Relaxed structures from a DFT study of SiH3SiH adsorbed on Si/Ti-terminated C54-TiSi2(131) (axes a < b < c)

They can include metastable forms and reference structures, such as a clean host or a free molecule. Learned potentials proposed many of the starting structures, and made any amorphous part.

A slab (H4Si50Ti24), relaxed in rev-vdW-DF2 with the first 36 atoms held:
78
Lattice="11.2998 0 0 -0.3276 9.7828 0 0 0 25" pbc="T T F"
Ti 2.534 0.134 6.02
Si -0.004 1.211 6
Si 8.731 2.317 6.04
Ti 6.192 3.394 6.02
Si 3.653 4.472 6
Si 1.088 5.578 6.04
Ti 9.849 6.655 6.02
Si 7.311 7.733 6
Si 4.746 8.839 6.04
Si 6.667 0.95 6.575
Si 4.103 2.057 6.615
Ti 1.564 3.134 6.596
Si 10.325 4.211 6.575
Si 7.76 5.317 6.615
Ti 5.221 6.395 6.596
Si 2.682 7.472 6.575
Si 0.117 8.578 6.615
Ti 8.879 9.656 6.596
Si 4.083 0.167 8.302
Si 1.518 1.274 8.342
Ti 10.279 2.351 8.322
Si 7.74 3.428 8.302
Si 5.175 4.535 8.342
Ti 2.636 5.612 8.322
Si 0.098 6.689 8.302
Si 8.832 7.796 8.342
Ti 6.294 8.873 8.322
Si 8.189 1.013 8.918
Ti 5.651 2.09 8.898
Si 3.112 3.168 8.878
Si 0.547 4.274 8.918
Ti 9.308 5.351 8.898
Si 6.769 6.428 8.878
Si 4.204 7.535 8.918
Ti 1.666 8.612 8.898
Si 10.427 9.69 8.878
Si 5.635 0.188 10.576
Si 0.506 2.398 10.591
Si 4.176 5.667 10.616
Si 7.833 8.895 10.641
Ti 3.031 1.332 10.661
Si 9.244 3.521 10.707
Ti 6.701 4.585 10.685
Si 1.609 6.787 10.698
Ti 10.373 7.844 10.658
Ti 9.747 1.026 11.176
Si 7.201 2.131 11.155
Ti 2.089 4.31 11.218
Si 10.873 5.412 11.179
Si 3.223 8.669 11.192
Si 4.585 3.286 11.277
Si 8.276 6.499 11.283
Ti 5.737 7.554 11.305
Si 0.619 9.78 11.283
Si 4.723 1.169 12.658
Si 1.887 2.449 12.927
Ti 10.801 3.567 12.882
Ti 3.163 6.832 12.907
Si 9.371 8.979 12.939
Ti 7.154 0.28 12.967
Si 8.294 4.575 13.043
Si 5.66 5.688 13.026
Si 0.712 7.836 12.95
Si 8.756 2.185 13.341
Ti 2.575 0.068 13.428
Si 11.206 1.091 13.517
Ti 6.154 3.156 13.505
Si 3.59 4.394 13.483
Si 1.078 5.419 13.519
Ti 9.875 6.524 13.46
Si 7.374 7.511 13.456
Si 4.679 8.73 13.646
Si 3.758 2.297 14.657
H 7.633 0.323 14.821
Si 6.282 1.227 15.117
H 6.832 2.749 15.314
H 3.381 2.476 16.107
H 5.99 0.828 16.528

A slab (H4Si50Ti24), relaxed in rev-vdW-DF2 with the first 36 atoms held:
78
Lattice="11.2998 0 0 -0.3276 9.7828 0 0 0 25" pbc="T T F"
Ti 2.534 0.134 6.02
Si -0.004 1.211 6
Si 8.731 2.317 6.04
Ti 6.192 3.394 6.02
Si 3.653 4.472 6
Si 1.088 5.578 6.04
Ti 9.849 6.655 6.02
Si 7.311 7.733 6
Si 4.746 8.839 6.04
Si 6.667 0.95 6.575
Si 4.103 2.057 6.615
Ti 1.564 3.134 6.596
Si 10.325 4.211 6.575
Si 7.76 5.317 6.615
Ti 5.221 6.395 6.596
Si 2.682 7.472 6.575
Si 0.117 8.578 6.615
Ti 8.879 9.656 6.596
Si 4.083 0.167 8.302
Si 1.518 1.274 8.342
Ti 10.279 2.351 8.322
Si 7.74 3.428 8.302
Si 5.175 4.535 8.342
Ti 2.636 5.612 8.322
Si 0.098 6.689 8.302
Si 8.832 7.796 8.342
Ti 6.294 8.873 8.322
Si 8.189 1.013 8.918
Ti 5.651 2.09 8.898
Si 3.112 3.168 8.878
Si 0.547 4.274 8.918
Ti 9.308 5.351 8.898
Si 6.769 6.428 8.878
Si 4.204 7.535 8.918
Ti 1.666 8.612 8.898
Si 10.427 9.69 8.878
Si 0.511 2.391 10.627
Si 4.185 5.629 10.605
Si 1.659 6.725 10.592
Si 7.811 8.916 10.599
Si 5.591 0.264 10.686
Ti 3.043 1.325 10.679
Si 9.246 3.538 10.708
Ti 6.702 4.598 10.69
Ti 10.358 7.852 10.685
Ti 9.722 1.049 11.23
Si 7.219 2.157 11.174
Ti 2.087 4.286 11.237
Si 10.883 5.415 11.198
Ti 5.734 7.562 11.201
Si 3.244 8.662 11.165
Si 0.952 0 11.289
Si 4.607 3.253 11.279
Si 8.266 6.528 11.298
Ti 3.18 6.771 12.845
Si 0.786 7.707 12.758
Ti 7.115 0.295 12.882
Si 4.665 1.274 12.915
Ti 10.787 3.584 12.914
Si 9.178 8.968 12.915
Si 1.995 2.445 13.027
Si 8.342 4.608 12.995
Si 5.653 5.729 12.978
Si 11.185 1.169 13.492
Si 8.675 2.178 13.492
Ti 6.2 3.269 13.451
Si 3.626 4.294 13.494
Ti 9.919 6.612 13.499
Si 7.194 7.606 13.525
Si 4.746 8.632 13.497
Ti 2.217 9.712 13.51
Si 1.152 5.367 13.585
Si -0.067 8.927 14.627
H 1.466 9.099 15.219
H 9.53 6.45 15.479
Si 10.13 7.669 16.238
H 8.937 8.347 16.817
H 10.973 7.036 17.292

A slab (H4Si50Ti24), relaxed in rev-vdW-DF2 with the first 36 atoms held:
78
Lattice="11.2998 0 0 -0.3276 9.7828 0 0 0 25" pbc="T T F"
Ti 2.534 0.134 6.02
Si -0.004 1.211 6
Si 8.731 2.317 6.04
Ti 6.192 3.394 6.02
Si 3.653 4.472 6
Si 1.088 5.578 6.04
Ti 9.849 6.655 6.02
Si 7.311 7.733 6
Si 4.746 8.839 6.04
Si 6.667 0.95 6.575
Si 4.103 2.057 6.615
Ti 1.564 3.134 6.596
Si 10.325 4.211 6.575
Si 7.76 5.317 6.615
Ti 5.221 6.395 6.596
Si 2.682 7.472 6.575
Si 0.117 8.578 6.615
Ti 8.879 9.656 6.596
Si 4.083 0.167 8.302
Si 1.518 1.274 8.342
Ti 10.279 2.351 8.322
Si 7.74 3.428 8.302
Si 5.175 4.535 8.342
Ti 2.636 5.612 8.322
Si 0.098 6.689 8.302
Si 8.832 7.796 8.342
Ti 6.294 8.873 8.322
Si 8.189 1.013 8.918
Ti 5.651 2.09 8.898
Si 3.112 3.168 8.878
Si 0.547 4.274 8.918
Ti 9.308 5.351 8.898
Si 6.769 6.428 8.878
Si 4.204 7.535 8.918
Ti 1.666 8.612 8.898
Si 10.427 9.69 8.878
Si 5.645 0.21 10.596
Si 0.491 2.393 10.595
Si 4.169 5.654 10.624
Si 7.849 8.889 10.603
Ti 3.036 1.33 10.691
Si 9.247 3.533 10.697
Ti 6.701 4.593 10.68
Si 1.61 6.793 10.702
Ti 10.361 7.851 10.681
Ti 9.72 1.043 11.22
Si 7.232 2.15 11.179
Ti 2.086 4.301 11.217
Si 10.88 5.412 11.177
Ti 5.75 7.556 11.219
Si 3.243 8.678 11.201
Si 0.933 0.005 11.286
Si 4.618 3.25 11.272
Si 8.272 6.508 11.286
Ti 7.169 0.245 12.847
Si 4.782 1.184 12.794
Si 1.827 2.469 12.935
Ti 10.764 3.557 12.883
Ti 3.148 6.83 12.908
Si 0.699 7.849 12.946
Si 8.303 4.538 12.983
Si 5.665 5.727 13
Si 9.308 8.969 12.96
Si 3.608 4.403 13.431
Ti 2.596 0.082 13.512
Si 11.175 1.073 13.549
Si 8.706 2.123 13.514
Ti 6.164 3.207 13.486
Si 1.068 5.402 13.501
Ti 9.868 6.518 13.458
Si 7.279 7.564 13.509
Si 4.806 8.616 13.574
Si 3.685 2.25 14.621
H 3.199 0.761 15.221
H 6.422 3.514 15.45
Si 5.192 2.967 16.245
H 4.746 4.175 16.996
H 5.787 1.952 17.163
